Relaxed point defects in Cs2Sn2O3 (R-3m)

Each is one defect in a periodic cell, named by the atoms that it adds and removes. Nearby atoms may have rearranged, and its site needn't be the most stable one. Unless it was free, the lattice is the bulk crystal's, which may come from another functional.

One O vacancy (Cs16O23Sn16, charge +2), loosely relaxed in r2SCAN:
55
Lattice="-6.244 -10.815 0 -12.4881 0 0 -6.244 -3.605 -10.8892" pbc="T T T"
O -9.365 -3.606 -10.888
Cs -6.342 -3.603 -10.878
O -20.31 -11.725 -10.834
O -10.918 -11.706 -10.825
Cs -15.612 -9.023 -10.829
Sn -21.862 -12.669 -10.017
Sn -15.614 -12.609 -9.873
Sn -18.742 -7.218 -9.881
Sn -12.471 -7.222 -9.884
Cs -9.368 -5.416 -8.16
Cs -18.714 -10.796 -8.133
Cs -12.515 -10.79 -8.128
Cs -15.606 -5.486 -8.014
Sn -15.609 -9.014 -6.477
Sn -12.509 -3.599 -6.468
Sn -6.219 -3.594 -6.474
Sn -9.374 -9.04 -6.417
Cs -15.612 -12.624 -5.588
O -17.164 -9.908 -5.455
O -17.157 -4.514 -5.455
O -10.936 -4.506 -5.481
O -7.797 -4.504 -5.5
O -14.061 -9.908 -5.443
O -10.935 -9.918 -5.391
O -7.798 -9.916 -5.414
O -15.61 -7.208 -5.448
Cs -12.472 -7.212 -5.439
O -9.367 -7.212 -5.447
Cs -6.26 -7.211 -5.45
O -14.059 -4.514 -5.443
O -12.489 -1.804 -5.447
O -6.244 -1.804 -5.445
Cs -3.122 -1.795 -5.308
Sn -9.36 -5.383 -4.478
Sn -18.712 -10.823 -4.427
Sn -12.515 -10.827 -4.42
Sn -15.612 -5.406 -4.413
Cs -15.615 -8.933 -2.884
Cs -12.507 -3.623 -2.764
Cs -6.216 -3.629 -2.769
Cs -9.363 -9.008 -2.731
Sn -12.475 -7.202 -1.015
Sn -6.263 -7.199 -1.011
Sn -3.118 -1.81 -1.018
Sn -9.356 -1.743 -0.874
Cs -15.608 -5.401 -0.077
O -10.908 -2.702 -0.073
O -7.811 -2.72 -0.085
O -10.936 -8.113 -0.008
O -7.804 -8.105 -0.002
O -12.489 -5.41 0.001
O -6.242 -5.41 0.001
O -14.039 -2.707 -0.001
O -4.682 -2.713 0.001
Cs -6.145 -0.004 0

One O vacancy (Cs16O23Sn16, charge +1, atomic moments summing to 0.4 μB), loosely relaxed in r2SCAN:
55
Lattice="-6.244 -10.815 0 -12.4881 0 0 -6.244 -3.605 -10.8892" pbc="T T T"
Cs -15.611 -9.004 -10.882
O -20.288 -6.313 -10.884
O -10.927 -6.317 -10.88
Cs -12.404 -3.608 -10.881
O -9.365 -3.606 -10.888
O -20.299 -11.728 -10.847
O -10.925 -11.725 -10.84
Sn -21.855 -12.68 -9.961
Sn -15.611 -12.607 -9.879
Sn -18.732 -7.212 -9.879
Sn -12.488 -7.214 -9.88
Cs -9.368 -5.416 -8.155
Cs -18.741 -10.81 -8.146
Cs -12.484 -10.807 -8.144
Cs -15.606 -5.473 -8.055
Sn -15.609 -9.012 -6.485
Sn -12.503 -3.603 -6.463
Sn -6.229 -3.601 -6.468
Sn -9.369 -9.025 -6.44
Cs -15.611 -12.625 -5.561
O -17.162 -9.909 -5.455
O -17.16 -4.514 -5.451
O -10.933 -4.506 -5.465
O -7.802 -4.504 -5.477
O -14.06 -9.907 -5.446
O -10.93 -9.917 -5.416
O -7.8 -9.915 -5.43
O -15.61 -7.21 -5.447
Cs -12.474 -7.211 -5.44
O -9.366 -7.211 -5.446
Cs -6.258 -7.21 -5.45
O -14.06 -4.513 -5.443
O -12.489 -1.803 -5.446
O -6.244 -1.803 -5.445
Cs -3.122 -1.794 -5.337
Sn -9.364 -5.396 -4.454
Sn -18.718 -10.817 -4.432
Sn -12.505 -10.819 -4.426
Sn -15.613 -5.408 -4.41
Cs -15.614 -8.948 -2.84
Cs -6.249 -3.612 -2.752
Cs -9.364 -9.008 -2.738
Cs -12.479 -3.609 -2.749
Sn -12.486 -7.209 -1.018
Sn -6.245 -7.207 -1.015
Sn -3.121 -1.813 -1.013
Sn -9.363 -1.74 -0.936
O -10.919 -2.699 -0.054
O -7.804 -2.701 -0.066
O -10.93 -8.111 -0.014
O -7.802 -8.107 -0.011
Cs -15.609 -5.419 -0.021
O -12.488 -5.41 0
O -6.242 -5.41 0.001
Cs -0.083 -0.001 -0.002

One Sn vacancy (Cs16O24Sn15, charge -2), loosely relaxed in r2SCAN:
55
Lattice="-6.244 -10.815 0 -12.4881 0 0 -6.244 -3.605 -10.8892" pbc="T T T"
O -20.299 -11.723 -10.875
O -18.732 -9.01 -10.855
O -17.174 -11.718 -10.85
O -12.487 -9.048 -10.685
O -14.078 -6.297 -10.714
O -10.9 -6.297 -10.729
Sn -21.867 -12.622 -9.881
Sn -15.593 -12.627 -9.885
Sn -18.735 -7.19 -9.886
Sn -12.485 -7.201 -9.76
Cs -18.728 -10.815 -8.122
Cs -12.494 -10.914 -8.006
Cs -15.681 -5.367 -8.013
Cs -9.291 -5.358 -8.022
Sn -15.638 -9.031 -6.482
Sn -9.33 -9.034 -6.491
Sn -12.487 -3.565 -6.486
Cs -6.243 -6.9 -5.69
Cs -9.091 -1.957 -5.652
Cs -3.396 -1.958 -5.684
O -14.069 -9.856 -5.479
O -10.915 -9.85 -5.508
O -15.561 -7.259 -5.481
O -9.416 -7.255 -5.502
Cs -12.486 -7.207 -5.466
O -13.985 -4.524 -5.494
O -10.987 -4.518 -5.49
O -17.183 -9.92 -5.443
O -7.806 -9.919 -5.417
O -12.493 -1.796 -5.423
O -16.946 -4.639 -5.258
O -12.485 -12.357 -5.208
O -8.032 -4.642 -5.245
Sn -18.731 -10.813 -4.434
Sn -12.481 -10.612 -4.332
Sn -15.447 -5.498 -4.344
Sn -9.534 -5.508 -4.342
Cs -6.238 -3.622 -3.227
Cs -15.624 -9.015 -2.789
Cs -9.349 -9.014 -2.792
Cs -12.487 -3.591 -2.793
Sn -12.486 -7.208 -0.999
Sn -6.241 -7.142 -0.962
Sn -9.313 -1.83 -0.968
Sn -3.173 -1.831 -0.979
Cs -18.733 -10.815 -0.319
Cs -12.49 -10.824 -0.058
Cs -15.622 -5.401 -0.051
Cs -9.359 -5.402 -0.054
O -15.63 -10.814 -0.003
O -9.352 -10.812 -0.022
O -17.18 -8.131 -0.011
O -7.804 -8.129 -0.031
O -14.038 -2.691 -0.025
O -10.94 -2.692 -0.023

One interstitial O atom (Cs16O25Sn16, charge -2), loosely relaxed in r2SCAN:
57
Lattice="-6.244 -10.815 0 -12.4881 0 0 -6.244 -3.605 -10.8892" pbc="T T T"
O -14.043 -6.282 -10.853
O -17.185 -11.718 -10.844
O -10.912 -6.309 -10.845
Cs -12.457 -3.61 -10.821
O -9.348 -3.605 -10.834
O -23.292 -11.776 -10.524
Sn -15.557 -12.57 -9.905
Sn -12.493 -7.263 -9.908
Sn -18.734 -7.19 -9.923
Sn -21.716 -12.682 -9.748
Cs -12.457 -10.819 -8.305
Cs -18.693 -10.76 -8.172
Cs -15.626 -5.45 -8.184
Cs -9.367 -5.401 -8.044
Sn -12.615 -3.523 -6.616
Sn -6.273 -3.648 -6.45
Sn -15.579 -9.021 -6.44
Sn -9.333 -8.95 -6.449
O -11.032 -4.431 -5.868
Cs -21.858 -12.606 -5.533
O -12.473 -12.612 -5.521
O -20.268 -9.933 -5.509
O -10.91 -9.904 -5.505
O -17.128 -4.498 -5.518
O -18.742 -12.586 -5.447
O -17.132 -9.926 -5.413
O -14.037 -9.905 -5.418
O -15.568 -7.212 -5.437
O -14.068 -4.493 -5.432
O -9.295 -7.241 -5.301
Cs -6.208 -7.22 -5.251
Cs -12.394 -7.093 -5.339
O -7.724 -4.532 -5.287
Cs -9.405 -1.93 -5.344
Sn -12.461 -10.82 -4.483
Sn -18.73 -10.808 -4.443
Sn -15.608 -5.398 -4.445
Sn -9.169 -5.508 -4.126
Cs -12.446 -3.618 -2.844
Cs -9.377 -9.049 -2.723
O -7.795 -6.314 -2.729
Cs -6.205 -3.566 -2.731
Cs -15.621 -8.992 -2.631
Sn -6.397 -7.112 -1.324
Sn -12.464 -7.211 -1.021
Sn -9.34 -1.8 -1.024
Sn -3.124 -1.789 -0.986
O -7.845 -8.078 -0.156
Cs -9.375 -5.393 -0.204
O -6.283 -5.37 -0.162
Cs -18.671 -10.691 -0.134
Cs -15.675 -5.506 -0.133
O -14.029 -2.707 -0.066
O -14.003 -8.114 -0.027
O -12.5 -5.398 -0.029
O -10.933 -2.682 -0.05
O -9.328 -0.02 -0.02

One interstitial O atom (Cs16O25Sn16, charge -1, atomic moments summing to 0.7 μB), loosely relaxed in r2SCAN:
57
Lattice="-6.244 -10.815 0 -12.4881 0 0 -6.244 -3.605 -10.8892" pbc="T T T"
Cs -18.735 -14.405 -10.862
O -10.931 -11.702 -10.876
O -18.755 -9.003 -10.883
O -17.207 -11.718 -10.845
O -14.057 -6.256 -10.837
O -10.927 -6.295 -10.822
O -9.37 -3.597 -10.828
Sn -21.864 -12.599 -9.907
Sn -15.586 -12.571 -9.885
Sn -18.743 -7.189 -9.882
Sn -12.508 -7.236 -9.878
Cs -12.461 -10.817 -8.279
Cs -18.712 -10.802 -8.178
Cs -15.602 -5.411 -8.178
Cs -9.366 -5.394 -8.075
Sn -15.574 -9.026 -6.477
Sn -9.323 -8.979 -6.475
Sn -12.45 -3.613 -6.453
Sn -6.242 -3.641 -6.471
Cs -21.822 -12.625 -5.491
O -12.454 -12.618 -5.525
O -20.255 -9.958 -5.528
O -17.13 -9.938 -5.456
O -10.898 -9.922 -5.521
O -15.557 -7.213 -5.474
O -17.104 -4.497 -5.523
O -10.893 -4.513 -5.493
O -14.025 -9.914 -5.443
O -9.307 -7.232 -5.371
O -14.01 -4.509 -5.409
O -7.747 -4.523 -5.361
O -12.45 -1.817 -5.408
Cs -12.416 -7.188 -5.341
Cs -6.202 -7.221 -5.263
Cs -9.339 -1.857 -5.34
Sn -18.711 -10.81 -4.451
Sn -12.443 -10.829 -4.488
Sn -15.592 -5.414 -4.455
Sn -9.214 -5.485 -4.257
Cs -15.61 -9.004 -2.731
Cs -9.353 -9.013 -2.733
O -7.79 -6.305 -2.732
Cs -12.461 -3.608 -2.74
Cs -6.227 -3.598 -2.732
Sn -6.368 -7.125 -1.207
Sn -12.479 -7.195 -1.017
Sn -9.361 -1.798 -1.018
Sn -3.146 -1.782 -0.975
Cs -9.377 -5.39 -0.201
Cs -18.733 -10.756 -0.122
O -15.617 -10.793 -0.058
O -14.056 -8.102 -0.055
O -7.831 -8.09 -0.102
Cs -15.653 -5.42 -0.121
O -6.271 -5.379 -0.093
O -14.042 -2.698 -0.038
O -10.939 -2.674 -0.009

One interstitial Cs atom (Cs17O24Sn16, charge +1), relaxed in r2SCAN:
57
Lattice="-6.244 -10.815 0 -12.4881 0 0 -6.244 -3.605 -10.8892" pbc="T T T"
O -14.065 -6.322 -10.873
O -15.68 -3.612 -10.864
O -9.303 -3.61 -10.888
Cs -12.492 -3.655 -10.831
Cs -6.246 -3.724 -10.505
Sn -18.734 -7.355 -10.274
O -14.082 -11.673 -10.185
O -10.91 -11.676 -10.223
Sn -12.491 -7.333 -9.962
Sn -21.702 -12.705 -9.707
Sn -15.781 -12.719 -9.712
Cs -18.73 -10.855 -8.284
Cs -15.54 -5.438 -8.231
Cs -9.44 -5.444 -8.244
Cs -12.483 -10.706 -7.865
Cs -18.741 -7.373 -6.787
Sn -12.479 -3.515 -6.617
Sn -15.538 -8.919 -6.387
Sn -9.422 -8.945 -6.403
Sn -6.236 -3.52 -6.336
O -14.059 -4.463 -5.652
O -18.733 -12.536 -5.576
O -17.216 -9.796 -5.587
O -10.903 -4.451 -5.63
Cs -15.61 -12.534 -5.469
Cs -9.355 -12.533 -5.457
O -20.246 -9.788 -5.539
Cs -12.48 -7.123 -5.455
O -12.496 -12.502 -5.354
O -15.804 -7.12 -5.394
O -9.19 -7.126 -5.446
O -7.747 -4.458 -5.287
O -4.719 -4.436 -5.279
O -14.076 -9.78 -5.199
O -10.903 -9.785 -5.228
Sn -18.719 -10.729 -4.529
Sn -15.513 -5.299 -4.459
Sn -9.44 -5.322 -4.471
Sn -12.483 -10.714 -4.262
Cs -6.209 -6.508 -3.663
Cs -12.477 -3.475 -2.929
Cs -15.655 -9.042 -2.625
Cs -9.324 -9.038 -2.645
Cs -6.254 -3.165 -2.638
Sn -12.492 -7.392 -1.176
Sn -9.33 -1.763 -1.076
Sn -3.159 -1.769 -1.087
Sn -6.266 -7.541 -0.494
O -12.494 -5.44 -0.535
O -6.256 -5.454 -0.275
O -14.053 -2.722 -0.223
O -10.938 -2.723 -0.248
Cs -15.627 -5.467 -0.12
Cs -9.364 -5.466 -0.104
O -14.074 -8.116 -0.023
O -10.91 -8.112 -0.027
O -4.681 -2.715 0

One interstitial Sn atom (Cs16O24Sn17, charge +2), loosely relaxed in r2SCAN:
57
Lattice="-6.244 -10.815 0 -12.4881 0 0 -6.244 -3.605 -10.8892" pbc="T T T"
O -17.151 -11.75 -10.883
O -15.685 -3.606 -10.872
O -9.297 -3.612 -10.886
O -14.028 -6.293 -10.848
O -10.912 -6.3 -10.837
O -7.791 -6.314 -10.776
O -14.026 -11.633 -10.694
O -10.903 -11.589 -10.467
Cs -12.457 -3.633 -10.546
Sn -12.476 -7.545 -10.331
Cs -6.216 -3.739 -10.341
Sn -18.681 -7.378 -10.016
Sn -21.743 -12.653 -9.788
Sn -15.626 -12.642 -9.829
Cs -18.715 -10.899 -8.24
Cs -15.542 -5.468 -8.231
Cs -9.461 -5.435 -8.202
Cs -12.534 -10.928 -8.065
Sn -15.626 -9.011 -6.537
Sn -9.354 -8.985 -6.548
Cs -18.74 -7.403 -6.357
Sn -12.553 -3.589 -6.414
Cs -12.526 -7.171 -5.952
Sn -6.295 -3.654 -5.972
O -17.217 -9.92 -5.6
O -10.971 -9.776 -5.573
O -15.753 -7.137 -5.603
O -9.314 -7.101 -5.621
O -7.844 -9.887 -5.463
O -14.208 -4.466 -5.452
O -18.792 -12.608 -5.442
Cs -9.389 -12.578 -5.37
O -12.506 -12.523 -5.391
O -14.093 -9.803 -5.423
O -10.947 -4.481 -5.401
Cs -9.413 -1.786 -5.341
O -7.717 -4.428 -4.575
Sn -18.738 -10.758 -4.468
Sn -12.476 -10.578 -4.461
O -4.978 -4.592 -4.541
Sn -15.485 -5.588 -4.291
Sn -9.615 -5.572 -4.295
Sn -6.425 -5.781 -3.381
Cs -15.586 -9.12 -2.733
Cs -9.293 -9.08 -2.722
Cs -12.51 -3.518 -2.737
Cs -6.176 -2.526 -2.548
O -6.249 -5.337 -1.256
Sn -12.458 -7.352 -1.136
Sn -6.134 -7.73 -0.965
Sn -9.382 -1.785 -1.021
Sn -3.035 -1.818 -0.978
O -12.488 -5.446 -0.319
Cs -15.55 -5.473 -0.163
Cs -9.376 -5.478 -0.18
O -14.044 -8.16 -0.062
O -10.927 -2.71 -0.051

One interstitial Sn atom (Cs16O24Sn17, charge +1, atomic moments summing to 0.5 μB), loosely relaxed in r2SCAN:
57
Lattice="-6.244 -10.815 0 -12.4881 0 0 -6.244 -3.605 -10.8892" pbc="T T T"
O -15.666 -3.668 -10.833
Cs -12.501 -3.683 -10.831
O -9.339 -3.686 -10.792
Cs -6.252 -3.811 -10.488
O -14.043 -11.764 -10.396
O -10.938 -11.739 -10.42
Sn -12.51 -7.435 -10.17
Sn -18.751 -7.347 -9.967
Sn -21.729 -12.738 -9.741
Sn -15.755 -12.739 -9.727
Cs -18.742 -10.802 -8.163
Cs -15.555 -5.454 -8.158
Cs -9.44 -5.464 -8.162
Cs -12.486 -10.756 -7.98
Sn -15.628 -8.95 -6.46
Sn -9.366 -8.939 -6.455
Sn -12.496 -3.516 -6.479
Sn -6.283 -3.497 -6.435
Cs -18.733 -7.164 -6.163
Cs -12.5 -7.099 -5.552
Cs -9.368 -12.553 -5.457
O -12.485 -12.471 -5.456
O -7.792 -9.832 -5.475
O -15.649 -7.136 -5.47
O -9.308 -7.13 -5.453
O -14.047 -4.455 -5.489
O -10.899 -4.443 -5.534
O -4.679 -4.407 -5.546
Cs -15.626 -12.55 -5.418
O -18.736 -12.544 -5.435
O -17.186 -9.83 -5.437
O -14.053 -9.786 -5.433
O -10.919 -9.785 -5.4
O -7.743 -4.422 -5.315
Sn -15.668 -5.323 -4.463
Sn -18.745 -10.726 -4.422
Sn -12.496 -10.648 -4.423
Sn -9.365 -5.34 -4.418
Sn -6.39 -6.144 -2.874
Cs -15.629 -8.983 -2.752
Cs -12.505 -3.62 -2.796
Cs -6.22 -2.903 -2.806
Cs -9.387 -9.005 -2.736
Sn -12.496 -7.341 -1.067
Sn -9.421 -1.822 -1.033
Sn -3.097 -1.817 -1.024
Sn -6.259 -7.729 -0.691
O -6.301 -5.534 -0.718
Cs -15.617 -5.51 -0.205
O -12.5 -5.497 -0.138
Cs -9.402 -5.507 -0.113
O -4.706 -2.763 -0.063
O -7.795 -2.742 -0.087
O -14.073 -8.187 -0.018
O -10.912 -8.194 -0.028
O -14.067 -2.795 -0.049
O -10.929 -2.793 -0.028

O in place of one Cs atom (Cs15O25Sn16, charge +1), loosely relaxed in r2SCAN:
56
Lattice="-6.244 -10.815 0 -12.4881 0 0 -6.244 -3.605 -10.8892" pbc="T T T"
Cs -15.626 -9.014 -10.848
Cs -9.381 -9.013 -10.8
Cs -12.502 -3.613 -10.729
Sn -21.923 -12.647 -9.993
Sn -15.573 -12.644 -9.988
Sn -18.747 -7.167 -10.014
Sn -12.514 -7.214 -9.941
Cs -12.503 -11.019 -8.293
Cs -18.754 -10.815 -8.248
Cs -15.937 -5.256 -8.22
Cs -9.103 -5.277 -8.221
O -6.297 -4.315 -7.881
Sn -15.616 -8.978 -6.522
Sn -9.408 -9.006 -6.488
Sn -12.52 -3.621 -6.493
Sn -6.27 -3.7 -6.076
Cs -12.51 -7.21 -5.764
O -12.492 -12.565 -5.696
Cs -18.758 -7.209 -5.676
O -18.753 -12.597 -5.556
Cs -15.649 -12.619 -5.559
O -17.2 -9.902 -5.586
Cs -21.855 -12.614 -5.517
O -14.063 -9.9 -5.518
O -7.823 -9.896 -5.511
O -15.661 -7.189 -5.505
O -9.353 -7.187 -5.518
O -10.934 -4.489 -5.501
O -10.945 -9.887 -5.419
O -14.072 -4.487 -5.448
O -7.852 -4.427 -5.102
O -4.674 -4.441 -5.137
Sn -18.735 -10.8 -4.535
Sn -12.527 -10.816 -4.514
Sn -15.522 -5.476 -4.374
Sn -9.506 -5.472 -4.388
Cs -9.332 -9.061 -2.756
Cs -15.671 -9.05 -2.773
Cs -12.512 -3.53 -2.764
Cs -6.248 -3.606 -2.583
Sn -6.26 -7.234 -1.07
Sn -12.508 -7.229 -1.03
Sn -9.402 -1.784 -1.045
Sn -3.126 -1.788 -1.037
O -15.544 -10.81 -0.099
O -9.444 -10.813 -0.085
O -17.147 -8.061 -0.119
O -7.844 -8.055 -0.087
O -12.495 -5.42 -0.062
O -14.086 -2.782 -0.131
O -10.905 -2.769 -0.095
O -7.814 -2.704 -0.084
O -14.061 -8.118 -0.014
O -10.939 -8.125 -0.046
O -6.25 -5.417 -0.05
O -4.686 -2.705 -0.019

O in place of one Cs atom (Cs15O25Sn16, charge -1), loosely relaxed in r2SCAN:
56
Lattice="-6.244 -10.815 0 -12.4881 0 0 -6.244 -3.605 -10.8892" pbc="T T T"
O -21.802 -14.368 -10.883
O -18.677 -8.993 -10.855
O -17.12 -6.261 -10.875
O -10.815 -6.247 -10.75
O -20.239 -11.683 -10.705
O -12.413 -9.027 -10.709
O -14.024 -6.224 -10.718
Sn -15.558 -12.594 -9.897
Sn -18.693 -7.163 -9.892
Sn -21.843 -12.604 -9.797
Sn -12.424 -7.167 -9.818
Cs -9.271 -5.344 -8.333
Cs -18.62 -10.753 -8.169
Cs -12.485 -10.787 -8.173
Cs -15.573 -5.421 -8.173
Sn -9.312 -9.075 -6.56
Sn -12.516 -3.514 -6.534
Sn -15.548 -8.973 -6.412
Sn -6.205 -3.583 -6.411
O -9.209 -7.163 -5.725
O -10.804 -4.408 -5.736
O -12.377 -12.517 -5.591
O -17.02 -4.469 -5.617
O -20.196 -9.869 -5.539
O -18.636 -12.59 -5.436
O -13.966 -9.862 -5.421
O -10.825 -9.835 -5.378
O -15.524 -7.18 -5.375
O -13.926 -4.478 -5.377
O -17.075 -9.878 -5.337
Cs -12.429 -7.174 -5.208
Cs -6.158 -7.156 -5.206
O -7.694 -4.457 -5.194
Cs -9.273 -1.758 -5.185
Cs -3.082 -1.776 -5.178
Sn -9.367 -5.412 -4.789
Sn -18.702 -10.781 -4.442
Sn -12.405 -10.809 -4.433
Sn -15.569 -5.332 -4.425
O -9.963 -5.754 -3.003
Cs -15.556 -8.971 -2.661
Cs -9.353 -8.786 -2.724
Cs -12.288 -3.7 -2.719
Sn -12.491 -7.202 -0.953
Sn -6.183 -7.123 -0.971
Sn -9.268 -1.781 -0.965
Sn -3.112 -1.793 -1.049
Cs -18.684 -10.784 -0.191
Cs -12.432 -10.809 -0.162
Cs -9.288 -5.353 -0.228
O -9.302 -10.772 -0.064
Cs -15.581 -5.359 -0.146
O -13.978 -2.674 -0.086
O -17.103 -8.085 -0.006
O -10.883 -8.085 -0.005
O -7.743 -8.091 0

O in place of one Cs atom (Cs15O25Sn16, charge -3), loosely relaxed in r2SCAN:
56
Lattice="-6.244 -10.815 0 -12.4881 0 0 -6.244 -3.605 -10.8892" pbc="T T T"
O -18.736 -8.973 -10.88
O -15.569 -14.373 -10.842
O -17.172 -11.679 -10.825
O -14.078 -6.203 -10.716
O -10.851 -6.248 -10.68
O -23.26 -11.744 -10.502
Sn -15.529 -12.531 -9.898
Sn -12.494 -7.221 -9.878
Sn -18.726 -7.134 -9.933
Sn -21.68 -12.654 -9.75
Cs -12.432 -10.774 -8.314
Cs -18.683 -10.701 -8.17
Cs -15.618 -5.406 -8.171
Cs -9.346 -5.346 -8.015
Sn -12.659 -3.43 -6.618
Sn -6.245 -3.601 -6.46
Sn -15.551 -8.966 -6.425
Sn -9.331 -8.891 -6.414
O -11.059 -4.346 -5.944
O -12.462 -12.507 -5.653
O -17.053 -4.461 -5.643
O -20.245 -9.882 -5.514
O -10.894 -9.846 -5.454
Cs -9.388 -12.554 -5.372
O -18.735 -12.53 -5.388
O -17.121 -9.889 -5.44
O -14.034 -9.85 -5.378
O -15.543 -7.173 -5.397
O -14.041 -4.43 -5.372
O -9.287 -7.187 -5.263
Cs -12.364 -7.011 -5.33
O -7.687 -4.543 -5.343
Cs -9.373 -1.929 -5.286
Cs -6.173 -7.147 -5.206
Sn -12.459 -10.812 -4.476
Sn -18.708 -10.735 -4.43
Sn -15.629 -5.327 -4.444
Sn -9.078 -5.446 -4.086
Cs -12.418 -3.564 -2.843
Cs -9.378 -9.039 -2.718
O -7.865 -6.416 -2.71
Cs -15.603 -8.947 -2.633
Sn -6.395 -7.019 -1.327
Sn -12.436 -7.161 -1.011
Sn -9.288 -1.78 -1.029
Sn -3.156 -1.772 -0.966
O -7.82 -8.053 -0.161
Cs -15.705 -5.459 -0.203
Cs -9.342 -5.337 -0.228
O -15.561 -10.786 -0.054
Cs -18.647 -10.642 -0.134
O -13.991 -8.08 -0.067
O -6.314 -5.355 -0.079
O -14.004 -2.678 -0.117
O -10.929 -2.646 -0.089
Cs -12.437 -10.805 -0.024

O in place of one Cs atom (Cs15O25Sn16, charge -2, atomic moments summing to 0.7 μB), loosely relaxed in r2SCAN:
56
Lattice="-6.244 -10.815 0 -12.4881 0 0 -6.244 -3.605 -10.8892" pbc="T T T"
O -17.114 -11.676 -10.882
O -13.973 -11.692 -10.866
O -18.663 -8.987 -10.887
O -17.106 -6.259 -10.874
O -14.01 -6.223 -10.75
O -20.233 -11.676 -10.709
O -12.395 -9.024 -10.739
O -10.812 -6.248 -10.734
Sn -15.552 -12.575 -9.869
Sn -18.664 -7.181 -9.878
Sn -21.829 -12.606 -9.823
Sn -12.426 -7.172 -9.828
Cs -18.641 -10.763 -8.184
Cs -12.447 -10.745 -8.166
Cs -15.531 -5.41 -8.17
Cs -9.29 -5.364 -8.17
Sn -6.131 -3.536 -6.558
Sn -9.309 -8.984 -6.488
Sn -12.439 -3.561 -6.486
Sn -15.542 -8.968 -6.419
O -7.734 -4.475 -5.702
O -12.378 -12.502 -5.618
O -17.011 -4.467 -5.641
O -10.823 -4.431 -5.554
O -18.63 -12.557 -5.492
O -20.179 -9.855 -5.532
O -9.247 -7.159 -5.539
O -13.965 -9.856 -5.426
O -10.818 -9.862 -5.373
O -15.525 -7.17 -5.403
O -13.946 -4.448 -5.379
O -17.064 -9.861 -5.332
Cs -6.186 -7.099 -5.271
Cs -9.243 -1.802 -5.278
Cs -3.059 -1.766 -5.232
Cs -12.382 -7.147 -5.113
Sn -9.319 -5.375 -4.482
Sn -18.682 -10.776 -4.446
Sn -12.411 -10.817 -4.443
Sn -15.578 -5.329 -4.448
O -10.478 -6.044 -2.956
Cs -15.54 -8.967 -2.686
Cs -9.351 -8.854 -2.73
Cs -12.345 -3.663 -2.734
Sn -12.456 -7.196 -1.001
Sn -6.182 -7.132 -0.978
Sn -9.264 -1.788 -0.991
Sn -3.09 -1.785 -0.993
Cs -9.282 -5.361 -0.331
Cs -18.675 -10.783 -0.109
Cs -12.425 -10.796 -0.141
Cs -15.561 -5.364 -0.135
O -15.539 -10.762 -0.035
O -9.297 -10.763 -0.016
O -17.09 -8.081 -0.029
O -13.965 -2.672 -0.027

O in place of one Sn atom (Cs16O25Sn15, charge -2), loosely relaxed in r2SCAN:
56
Lattice="-6.244 -10.815 0 -12.4881 0 0 -6.244 -3.605 -10.8892" pbc="T T T"
O -20.3 -11.728 -10.828
O -17.175 -11.719 -10.818
Cs -12.488 -3.619 -10.824
O -14.079 -6.274 -10.709
O -10.885 -6.272 -10.703
Sn -21.888 -12.638 -9.879
Sn -15.569 -12.63 -9.898
Sn -12.487 -7.267 -9.868
Sn -18.719 -7.222 -9.918
Cs -12.509 -10.697 -8.229
Cs -18.718 -10.841 -8.121
Cs -15.772 -5.358 -7.983
Cs -9.212 -5.341 -8.028
Sn -15.627 -9.127 -6.466
Sn -9.346 -9.147 -6.479
Sn -12.5 -3.591 -6.529
O -12.487 -12.638 -6.401
Cs -12.502 -7.256 -5.822
O -9.414 -7.282 -5.676
Cs -3.433 -2.045 -5.664
Cs -6.264 -6.917 -5.61
O -10.951 -4.556 -5.621
Cs -9.025 -2.081 -5.584
O -15.536 -7.315 -5.547
O -13.959 -4.593 -5.511
O -12.496 -1.829 -5.462
O -17.185 -9.942 -5.407
O -14.05 -9.918 -5.399
O -10.943 -9.875 -5.398
O -7.811 -9.933 -5.355
O -16.912 -4.727 -5.112
O -6.214 -1.697 -4.925
O -8.063 -4.757 -4.85
Sn -18.727 -10.875 -4.425
Sn -12.49 -10.564 -4.254
Sn -9.703 -5.67 -4.335
Sn -15.365 -5.609 -4.319
Cs -6.175 -3.781 -2.987
Cs -15.647 -9.06 -2.759
Cs -9.326 -9.083 -2.767
Cs -12.497 -3.618 -2.815
Sn -6.231 -7.218 -1.085
Sn -12.495 -7.259 -1.006
Sn -9.308 -1.832 -0.992
Sn -3.164 -1.842 -0.992
Cs -18.728 -10.832 -0.236
O -9.34 -10.807 -0.067
O -7.816 -8.101 -0.084
Cs -9.366 -5.418 -0.146
O -6.245 -5.382 -0.141
O -10.94 -2.71 -0.063
O -15.649 -10.813 -0.044
O -4.69 -8.104 -0.025
Cs -15.606 -5.423 -0.034
O -12.487 -5.418 -0.03
O -14.032 -2.698 -0.024
